Relaxed surfaces of HgZn3 (P63/mmc)

Miller indices refer to the conventional cell with roughly a = 5.4 Å, c = 5.4 Å. A slab's termination, or an adsorbate's site, needn't be the most stable one. Unless it was free, the lattice is the bulk crystal's, which may come from another functional.

A (0001) slab (6 Hg and 18 Zn atoms), relaxed in r2SCAN+rVV10:
24
Lattice="5.3337 0 0 -2.6668 4.6191 0 0 0 27.7665" pbc="T T F"
Hg 2.667 1.54 6.753
Zn 0 1.539 7.071
Zn -1.334 3.85 7.071
Zn 1.334 3.85 7.071
Zn 1.334 0.77 9.654
Zn 4 0.77 9.654
Hg 0 3.079 9.713
Zn 2.667 3.079 9.654
Zn 0 1.527 12.332
Zn -1.344 3.855 12.332
Zn 1.344 3.855 12.332
Hg 2.667 1.54 12.651
Hg 0 3.079 15.115
Zn 1.323 0.764 15.434
Zn 4.011 0.764 15.434
Zn 2.667 3.092 15.434
Zn 0 1.54 18.113
Hg 2.667 1.54 18.054
Zn -1.333 3.849 18.113
Zn 1.333 3.849 18.113
Zn 1.333 0.769 20.695
Zn 4.001 0.769 20.695
Zn 2.667 3.08 20.695
Hg 0 3.079 21.014

A (21-32) slab (16 Hg and 48 Zn atoms), relaxed in r2SCAN+rVV10 with the first 24 atoms held:
64
Lattice="7.6261 0 0 -0.1654 11.978 0 0 0 25.4127" pbc="T T F"
Zn 0.809 3.064 10.742
Hg 4.539 9.048 10.746
Zn 5.558 4.264 10.992
Zn 1.654 10.248 10.986
Zn 7.498 0.666 11.48
Zn 3.61 6.66 11.487
Zn 4.622 1.866 11.731
Hg 0.726 7.86 11.726
Hg 2.674 4.272 12.216
Zn 6.404 10.266 12.212
Zn 7.415 5.472 12.456
Zn 3.528 11.467 12.462
Zn 1.745 1.884 12.957
Zn 5.467 7.868 12.95
Hg 6.487 3.085 13.196
Zn 2.591 9.068 13.201
Zn 4.539 5.491 13.682
Hg 0.643 11.474 13.686
Zn 5.55 0.697 13.926
Zn 1.663 6.691 13.932
Zn 3.602 3.092 14.42
Zn 7.341 9.087 14.427
Zn 0.726 4.293 14.671
Hg 4.456 10.287 14.666
Zn 3.027 2.154 7.29
Hg 0.377 1.894 7.516
Zn 2.191 11.749 7.539
Hg 6.905 11.026 7.673
Zn 4.857 0.621 7.934
Hg 0.441 6.925 7.998
Zn 1.948 4.249 8.101
Zn 5.527 7.924 8.075
Zn 1.501 9.462 8.112
Zn 4.059 10.058 8.165
Hg 4.535 5.391 8.316
Zn 7.132 4.429 8.866
Zn 3.024 7.585 8.883
Zn 3.82 3.009 9.534
Zn 6.279 2.051 9.574
Zn 7.163 9.217 9.734
Hg 2.435 0.729 10.186
Zn 1.59 5.652 10.202
Zn 5.271 11.644 10.282
Zn 6.268 6.644 10.418
Zn 2.892 0.713 14.994
Zn 3.724 7.691 15.13
Zn 7.571 1.705 15.211
Hg 6.725 6.628 15.227
Zn 1.832 10.118 15.678
Zn 2.881 5.306 15.839
Zn 5.341 4.348 15.878
Zn 2.028 2.927 16.546
Zn 5.971 11.749 16.53
Hg 4.625 1.966 17.097
Zn 4.936 9.277 17.248
Zn 7.212 3.108 17.311
Zn -0.132 9.873 17.3
Zn 3.468 11.411 17.337
Hg 1.094 0.432 17.415
Zn 4.303 6.736 17.479
Hg 2.09 8.309 17.74
Hg 1.157 5.463 17.897
Zn 6.804 7.585 17.874
Zn 6.133 5.203 18.123

A (21-32) slab (16 Hg and 48 Zn atoms), relaxed in r2SCAN+rVV10 with the first 22 atoms held:
64
Lattice="7.6261 0 0 -0.1654 11.978 0 0 0 25.9069" pbc="T T F"
Zn 5.558 4.264 10.992
Zn 1.654 10.248 10.986
Zn 7.498 0.666 11.48
Zn 3.61 6.66 11.487
Zn 4.622 1.866 11.731
Hg 0.726 7.86 11.726
Hg 2.674 4.272 12.216
Zn 6.404 10.266 12.212
Zn 7.415 5.472 12.456
Zn 3.528 11.467 12.462
Zn 1.745 1.884 12.957
Zn 5.467 7.868 12.95
Hg 6.487 3.085 13.196
Zn 2.591 9.068 13.201
Zn 4.539 5.491 13.682
Hg 0.643 11.474 13.686
Zn 5.55 0.697 13.926
Zn 1.663 6.691 13.932
Zn 3.602 3.092 14.42
Zn 7.341 9.087 14.427
Zn 0.726 4.293 14.671
Hg 4.456 10.287 14.666
Zn 2.622 2.027 7.722
Hg 7.588 1.653 7.836
Zn 5.136 2.702 7.922
Zn 4.398 0.293 8.031
Zn 1.829 4.369 8.006
Hg 6.513 10.685 8.05
Zn 1.623 11.545 8.037
Hg 0.214 6.735 8.11
Hg 4.595 5.447 8.16
Zn 3.579 9.838 8.215
Zn 5.511 8.096 8.337
Zn 1.042 9.17 8.589
Zn 6.997 4.233 8.771
Zn 2.915 7.404 8.893
Zn 3.458 3.313 9.824
Zn 1.535 5.599 10.252
Hg 2.436 0.807 10.375
Zn 5.257 11.748 10.359
Zn 6.141 6.704 10.537
Zn 0.583 3.065 10.714
Hg 4.402 9.164 10.782
Zn 2.719 0.852 15.202
Zn -0.02 1.64 15.207
Hg 6.667 6.635 15.16
Zn 3.716 7.707 15.208
Zn 5.672 4.108 15.562
Zn 1.82 10.114 15.62
Hg 2.693 5.313 16.28
Zn 5.912 11.91 16.555
Zn 1.622 2.858 16.818
Zn -0.056 9.341 17.175
Zn 5.091 9.373 17.245
Zn 3.499 11.588 17.294
Hg 4.169 2.242 17.398
Zn 0.033 4.94 17.377
Zn 6.807 2.547 17.514
Hg 0.895 0.107 17.732
Zn 3.915 7.078 17.841
Zn 5.098 4.829 17.946
Zn 6.385 7.162 17.897
Zn 1.264 7.065 18.007
Hg 2.54 9.331 18.207

A (21-33) slab (18 Hg and 54 Zn atoms), relaxed in r2SCAN+rVV10 with the first 28 atoms held:
72
Lattice="7.6261 0 0 -1.8652 13.9877 0 0 0 25.269" pbc="T T F"
Zn 0.12 1.539 10.646
Zn -0.809 8.542 10.64
Zn 3.941 0.019 10.847
Zn 3.004 7.004 10.852
Hg 6.817 3.96 11.271
Zn 5.889 10.95 11.267
Hg 3.004 2.434 11.481
Zn 2.068 9.432 11.484
Zn 5.881 6.375 11.905
Zn 4.952 13.378 11.899
Zn 2.076 4.855 12.105
Zn 1.139 11.84 12.111
Zn 5.889 1.798 12.526
Hg 4.952 8.795 12.53
Zn 2.068 0.28 12.743
Hg 1.139 7.27 12.739
Zn 4.952 4.226 13.158
Zn 4.016 11.211 13.164
Zn 1.139 2.688 13.37
Zn 0.211 9.691 13.364
Zn 4.024 6.633 13.785
Hg 3.087 13.631 13.788
Zn 0.203 5.116 14.002
Hg -0.726 12.106 13.998
Zn 4.016 2.059 14.422
Zn 3.087 9.062 14.417
Zn 0.211 0.539 14.623
Zn -0.726 7.523 14.629
Zn 2.114 12.052 7.695
Hg 0.786 9.653 7.757
Zn -0.442 12.017 7.76
Zn 4.676 12.042 7.918
Zn 0.202 0.274 8.048
Zn 2.753 0.255 7.999
Hg 3.003 4.775 8.033
Zn 1.581 2.469 8.098
Zn 0.416 4.891 8.067
Hg 6.553 2.622 8.224
Zn -0.597 7.369 8.25
Zn 3.36 9.849 8.238
Zn 1.862 7.305 8.427
Hg 4.46 7.499 8.44
Zn 5.272 0.164 8.484
Zn 5.619 5.085 8.485
Zn 5.902 9.911 8.64
Zn 4.009 2.341 8.942
Zn 0.379 6.206 10.336
Hg -0.502 13.098 10.297
Hg 3.259 11.581 10.395
Zn 4.171 4.71 10.617
Zn 1.921 11.355 14.652
Hg 2.833 4.484 14.874
Zn 5.712 9.86 14.933
Hg 6.594 2.967 14.972
Zn 2.083 13.724 16.327
Zn 0.19 6.155 16.629
Zn 2.685 1.913 16.785
Hg 1.631 8.566 16.829
Zn 4.23 8.76 16.842
Zn 0.473 10.981 16.784
Zn 2.731 6.217 17.031
Zn -0.937 8.696 17.019
Hg -0.462 13.444 17.045
Zn 0.129 1.804 17.221
Zn 5.675 11.175 17.202
Hg 3.088 11.291 17.236
Zn 4.511 13.596 17.171
Zn 5.204 1.823 17.27
Zn 1.416 4.024 17.351
Zn 6.534 4.048 17.509
Hg 5.305 6.413 17.512
Zn 3.978 4.013 17.574

A (11-21) slab (10 Hg and 30 Zn atoms), relaxed in r2SCAN+rVV10 with the first 12 atoms held:
40
Lattice="7.6261 0 0 2.0305 7.3508 0 0 0 26.1226" pbc="T T F"
Zn 3.933 2.031 11.866
Hg 6.817 3.255 11.861
Zn 8.765 5.709 11.856
Zn 4.016 6.935 11.861
Zn 7.754 1.061 13.053
Zn 2.076 3.507 13.059
Zn 4.952 4.733 13.064
Hg 6.9 7.188 13.059
Zn 3.004 1.324 14.251
Zn 5.881 2.55 14.256
Zn 7.829 4.996 14.262
Hg 3.087 6.22 14.256
Zn 8.68 4.788 8.042
Zn 3.593 4.775 8.086
Zn 6.044 4.723 8.347
Zn 2.271 2.586 8.351
Hg 4.798 7.318 8.63
Hg 7.275 2.419 8.778
Zn 7.451 6.795 8.829
Zn 4.621 2.273 9.157
Zn 2.3 6.699 9.541
Hg 3.06 4.252 10.705
Zn 6.081 0.8 10.809
Zn 1.364 1.718 10.784
Zn 6.056 5.648 10.839
Zn 3.636 3.624 15.235
Zn 6.913 0.429 15.549
Hg 8.329 2.76 15.64
Zn 6.512 7.045 15.688
Zn 5.898 4.56 15.894
Zn 1.864 5.267 16.49
Zn 2.507 0.974 16.681
Zn 4.099 4.445 17.693
Zn 8.11 7.056 17.892
Zn 5.681 6.365 18.001
Zn 2.078 3.053 18.149
Hg 4.655 1.931 18.32
Zn 7.412 1.856 18.307
Hg 3.104 6.859 18.513
Hg 7.465 4.5 18.637

A (11-21) slab (16 Hg and 48 Zn atoms), relaxed in r2SCAN+rVV10 with the first 12 atoms held:
64
Lattice="7.6261 0 0 2.0305 7.3508 0 0 0 33.309" pbc="T T F"
Zn 4.024 4.026 15.449
Zn 6.817 0.348 15.459
Hg 1.139 2.802 15.454
Zn 5.972 6.472 15.454
Zn 6.9 4.289 16.647
Zn 2.068 0.611 16.657
Hg 4.952 1.835 16.652
Zn 2.15 5.515 16.652
Zn 7.837 2.087 17.85
Hg 5.035 5.768 17.85
Zn 7.919 6.992 17.844
Zn 3.087 3.313 17.855
Zn 8.489 4.667 8.035
Zn 3.405 4.609 8.101
Zn 2.083 2.438 8.194
Zn 5.873 4.66 8.435
Hg 4.605 7.159 8.376
Hg 7.059 2.282 8.546
Zn 7.303 6.761 8.764
Zn 4.446 2.12 9.018
Zn 2.141 6.467 9.491
Zn 1.09 1.41 10.544
Hg 3.063 3.977 10.717
Zn 5.972 0.752 10.772
Zn 6.144 5.804 10.929
Zn 3.483 1.467 11.555
Hg 7.041 3.359 11.605
Zn 3.872 6.647 11.664
Zn 8.802 5.691 11.863
Zn 7.752 1.054 12.984
Zn 4.908 4.576 12.961
Hg 5.07 0.091 13.243
Zn 2.23 3.528 13.165
Zn 2.823 1.184 14.141
Zn 7.679 4.932 14.154
Hg 3.135 6.234 14.248
Zn 6.024 2.678 14.266
Zn 3.991 1.094 19.09
Zn 6.091 3.691 19.079
Hg 8.796 4.739 19.089
Zn 1.38 0.12 19.196
Hg 6.763 1.294 20.119
Zn 3.909 5.051 20.215
Zn 6.979 6.23 20.332
Zn 2.372 2.694 20.354
Zn 4.949 2.971 21.246
Zn 2.318 6.688 21.466
Zn 7.67 3.851 21.563
Hg 3.292 0.452 21.701
Zn 5.536 5.119 22.518
Zn 6.532 1.397 22.8
Zn 1.376 1.97 22.763
Hg 2.471 4.451 22.957
Zn 7.831 6.21 22.98
Zn 4.461 2.641 23.691
Zn 3.832 6.87 23.777
Zn 6.105 6.077 24.926
Zn 5.634 0.661 25.065
Zn 0.439 1.346 25.123
Zn 4.045 4.651 25.322
Hg 6.587 3.534 25.557
Hg 3.113 1.232 25.686
Zn 1.723 3.5 25.711
Hg 1.782 6.151 25.857

A (11-22) slab (12 Hg and 36 Zn atoms), relaxed in r2SCAN+rVV10 with the first 16 atoms held:
48
Lattice="7.6261 0 0 0 9.2382 0 0 0 24.6275" pbc="T T F"
Zn 4.87 1.533 10.882
Zn 1.057 3.086 10.882
Hg 4.87 6.159 10.882
Hg 1.057 7.698 10.882
Zn 0.12 0.767 11.839
Zn 3.933 3.853 11.839
Zn 0.128 5.386 11.831
Zn 3.941 8.472 11.831
Hg 3.004 1.54 12.788
Hg 6.817 3.079 12.788
Zn 3.004 6.152 12.788
Zn 6.817 7.705 12.788
Zn 5.889 0.767 13.737
Zn 2.076 3.853 13.737
Zn 5.881 5.386 13.745
Zn 2.068 8.472 13.745
Hg 6.307 1.253 7.49
Hg 2.494 3.366 7.49
Hg 1.051 5.868 7.637
Hg 4.864 7.989 7.637
Zn 1.243 1.1 7.862
Zn 5.056 3.519 7.862
Zn 3.681 5.7 8.148
Zn 7.494 8.157 8.148
Zn 3.806 1.157 8.344
Zn 7.619 3.463 8.344
Zn 6.187 5.76 8.416
Zn 2.374 8.097 8.416
Zn 2.208 0.86 10.263
Zn 6.021 3.759 10.263
Zn 2.22 5.27 10.289
Zn 6.033 8.588 10.289
Zn 0.841 1.511 14.372
Zn 4.654 3.108 14.372
Hg 0.877 6.205 14.528
Hg 4.69 7.652 14.528
Zn 4.591 0.991 16.076
Zn 0.778 3.628 16.076
Zn 2.137 0.971 16.551
Zn 5.95 3.648 16.551
Hg 7.108 1.209 16.787
Hg 3.295 3.41 16.787
Zn 4.648 5.834 16.872
Zn 7.166 5.815 16.931
Zn 0.835 8.024 16.872
Zn 3.353 8.043 16.931
Zn 2.104 5.794 17.102
Zn 5.917 8.064 17.102

A (21-31) slab (14 Hg and 42 Zn atoms), relaxed in r2SCAN+rVV10 with the first 24 atoms held:
56
Lattice="7.6261 0 0 -1.6998 10.5907 0 0 0 27.1544" pbc="T T F"
Zn 3.004 3.32 11.216
Zn 5.972 8.607 11.223
Hg 1.057 0.93 11.776
Zn 4.024 6.224 11.771
Hg 1.139 5.032 12.053
Zn 4.098 10.33 12.058
Zn 6.817 2.643 12.613
Zn 2.15 7.946 12.606
Zn 3.941 1.447 12.886
Zn -0.726 6.751 12.878
Hg 4.952 4.361 13.439
Zn 0.293 9.654 13.434
Zn 2.068 3.17 13.721
Hg 5.035 8.463 13.716
Zn 0.12 0.786 14.269
Zn 3.087 6.073 14.276
Zn 0.211 4.878 14.548
Zn 3.17 10.181 14.541
Zn 5.889 2.494 15.096
Hg 1.222 7.791 15.101
Hg 3.004 1.303 15.378
Zn 5.964 6.6 15.383
Zn 4.016 4.216 15.931
Zn -0.643 9.504 15.939
Zn 1.272 3.676 8.212
Zn 6.248 3.507 8.307
Zn -0.049 1.231 8.491
Hg -0.43 5.988 8.629
Zn 3.772 3.661 8.698
Hg 4.862 1.113 8.814
Hg 2.507 8.287 8.877
Hg -0.219 9.551 8.852
Zn 2.336 1.527 9.368
Zn 4.682 9.681 9.435
Zn 4.825 6.89 9.486
Zn 2.362 5.607 9.575
Zn 0.148 3.08 10.4
Zn 5.418 4.164 10.738
Zn 0.57 7.488 10.688
Zn 1.691 10.089 11.13
Zn 0.67 2.735 16.025
Zn 4.569 8.66 16.416
Zn 1.792 5.335 16.466
Zn 2.213 9.744 16.754
Zn -0.001 7.217 17.58
Zn 5.305 3.143 17.72
Zn 5.162 5.934 17.668
Zn 1.725 0.706 17.786
Hg 6.825 1.12 18.34
Hg 2.58 3.272 18.303
Hg -0.146 4.537 18.277
Hg 2.791 6.835 18.525
Zn -1.41 9.163 18.456
Zn 4.111 1.002 18.664
Zn 3.74 9.316 18.848
Zn 1.089 9.148 18.942

A (21-31) slab (22 Hg and 66 Zn atoms), relaxed in r2SCAN+rVV10 with the first 24 atoms held:
88
Lattice="7.6261 0 0 -1.6998 10.5907 0 0 0 33.805" pbc="T T F"
Zn 0.211 4.878 14.548
Zn 3.17 10.181 14.541
Zn 5.889 2.494 15.096
Hg 1.222 7.791 15.101
Hg 3.004 1.303 15.378
Zn 5.964 6.6 15.383
Zn 4.016 4.216 15.931
Zn -0.643 9.504 15.939
Zn 1.139 3.021 16.204
Zn 4.106 8.308 16.211
Hg 6.817 0.631 16.764
Zn 2.159 5.924 16.759
Hg -0.726 4.733 17.041
Zn 2.233 10.031 17.046
Zn 4.952 2.343 17.601
Zn 0.285 7.647 17.594
Zn 2.076 1.148 17.874
Zn 5.035 6.451 17.866
Hg 3.087 4.061 18.427
Zn 6.054 9.355 18.422
Zn 0.203 2.87 18.708
Hg 3.17 8.163 18.704
Zn 5.881 0.487 19.257
Zn 1.222 5.774 19.264
Hg 4.773 1.196 8.542
Zn 7.399 1.165 8.562
Zn 1.049 3.371 8.579
Zn 3.589 3.535 8.738
Zn 6.151 3.674 8.677
Hg -0.327 6.21 8.799
Hg 2.278 8.068 8.773
Zn 2.234 1.19 9.142
Hg -0.723 9.352 9.144
Zn 2.201 5.486 9.377
Zn 4.744 5.832 9.351
Zn 4.244 9.661 9.418
Zn -0.133 3.288 10.871
Zn 1.576 10.024 10.862
Zn 4.986 3.425 10.999
Zn 5.21 7.932 10.953
Zn 2.508 3.243 11.158
Zn 0.204 7.903 11.237
Hg 1.033 0.962 11.727
Zn 3.803 5.954 11.694
Zn 3.901 10.171 11.913
Hg 1.137 5.44 11.967
Zn 3.77 1.415 12.646
Zn 2.405 8.038 12.568
Zn 6.284 1.957 12.653
Zn 6.458 6.435 12.746
Zn 0.462 9.741 13.42
Hg 5.017 4.349 13.492
Zn 2.031 3.25 13.738
Hg 5.074 8.486 13.699
Zn 0.063 0.593 14.225
Zn 2.889 5.884 14.237
Zn 6.028 4.771 19.58
Zn 1.503 10.071 19.568
Zn 4.061 2.114 20.067
Hg -0.682 7.469 20.106
Hg 1.075 1.015 20.313
Zn 3.93 6.213 20.385
Zn 5.56 9.519 21.059
Zn -0.192 3.407 21.152
Zn 2.322 3.949 21.159
Zn 1.987 7.917 21.237
Hg 3.255 10.515 21.838
Zn 0.491 5.784 21.892
Hg 5.059 4.402 22.078
Zn 0.589 10.001 22.111
Zn 3.584 2.121 22.647
Zn 4.188 8.052 22.568
Zn 1.105 1.939 22.806
Zn 6.224 2.076 22.934
Zn 2.816 5.931 22.943
Zn -0.818 8.022 22.852
Zn 0.148 6.294 24.387
Zn 2.191 10.469 24.428
Zn -0.352 10.123 24.454
Zn 3.858 4.174 24.663
Hg 5.115 6.603 24.661
Hg 2.114 7.887 25.032
Hg 4.719 9.745 25.006
Zn -0.06 1.69 25.128
Zn 2.502 1.829 25.067
Zn 5.043 1.993 25.226
Zn 6.318 4.199 25.243
Hg 1.319 4.168 25.263
